Relaxed point defects in Ba4Zr3TiO12 (I4mm)

Each is one defect in a periodic cell, named by the atoms that it adds and removes. Nearby atoms may have rearranged, and its site needn't be the most stable one. Unless it was free, the lattice is the bulk crystal's, which may come from another functional.

One Ti vacancy (Ba16O48Ti3Zr12), relaxed in r2SCAN:
79
Lattice="-8.302 8.302 0 8.302 8.302 0 0 -8.302 -8.323" pbc="T T T"
O -0.038 -4.304 -8.282
Ba 2.1 -2.124 -8.299
O -4.305 -0.037 -8.282
O 4.121 -0.035 -8.308
Ba -2.123 2.1 -8.299
O -0.035 4.121 -8.309
O -4.14 4.161 -8.271
O 4.168 4.167 -8.265
Ba -6.191 2.11 -8.243
Ba 6.224 2.111 -8.236
Ba 2.187 2.187 -8.219
Ba -2.081 6.22 -8.232
Ba 2.111 6.223 -8.236
O -0.025 -2.043 -6.424
O -2.042 -0.025 -6.425
O 2.012 -0.026 -6.371
O -0.025 2.011 -6.372
O 6.187 -0.021 -6.295
O -0.021 6.186 -6.294
Zr 0.016 -4.154 -6.221
Zr -4.153 0.016 -6.221
Zr 4.146 0.03 -6.209
O -4.142 2.106 -6.234
O 4.135 2.119 -6.222
O 8.281 2.083 -6.25
O -2.167 4.126 -6.219
Zr 0.031 4.146 -6.209
O 2.119 4.135 -6.223
O -6.196 4.16 -6.234
O 6.14 4.164 -6.199
O -4.175 6.134 -6.22
O 4.165 6.139 -6.2
Zr -0.001 8.301 -6.218
O 2.084 8.28 -6.249
Ti -4.087 4.215 -6.141
Ti 4.207 4.207 -6.12
Zr -0.01 -0.011 -5.998
O -0.036 8.266 -4.291
O 4.062 -0.011 -4.158
Ba -6.222 2.08 -4.177
O -4.179 4.123 -4.238
O -0.01 4.06 -4.158
O 4.152 4.153 -4.219
O -0.072 -0.071 -4.084
Ba 2.138 2.137 -4.111
Ba -2.109 2.152 -4.116
Ba -6.15 6.193 -4.116
Ba 6.175 6.174 -4.11
O 4.119 8.293 -4.133
O -0.008 12.419 -4.133
Ba 1.93 6.358 -4.005
Ba -1.943 10.232 -4.005
Ba -1.903 6.398 -3.926
O 1.908 -0.055 -2.098
O -0.055 1.907 -2.097
O -4.12 2.081 -2.082
O 4.051 2.086 -2.073
O 2.086 4.049 -2.072
O -2.088 4.115 -2.106
O -6.22 4.181 -2.081
O -4.187 6.214 -2.105
O 4.037 6.239 -2.092
O 8.245 6.234 -2.063
O 6.234 8.243 -2.062
O -2.062 12.34 -2.092
Ti 0.053 0.053 -1.956
Zr 0.009 4.131 -2.031
Zr 4.145 4.145 -2.023
Zr -4.139 4.162 -2.015
Zr -4.17 8.31 -2.031
Zr 4.267 8.327 -2.032
O 1.949 8.562 -2.015
O 0.261 10.251 -2.015
Zr 0.026 12.569 -2.032
O 0.051 6.066 -1.937
O -2.235 8.352 -1.936
O 0.632 8.934 -1.524
O -0.029 -0.031 -0.104
Ba -2.062 6.239 -0.053
